Relaxed surfaces of SrCoN (Cmcm)

Miller indices refer to the conventional cell with roughly a = 5.3 Å, b = 8.9 Å, c = 4.6 Å. A slab's termination, or an adsorbate's site, needn't be the most stable one. Unless it was free, the lattice is the bulk crystal's, which may come from another functional.

A (110) slab (4 Co, 4 N and 4 Sr atoms), relaxed in RPBE:
12
Lattice="4.6602 0 0 0 5.4213 0 0 0 22.9159" pbc="T T F"
Sr 3.495 2.188 7.854
N 1.165 1.01 8.511
Co 0.007 5.133 9.139
Co 2.323 5.133 9.139
N 3.495 3.845 9.788
Sr 1.165 2.595 10.644
Sr 3.495 4.938 12.272
N 1.165 3.689 13.129
Co 2.337 2.4 13.778
Co 4.653 2.4 13.778
N 3.495 1.102 14.405
Sr 1.165 5.345 15.062
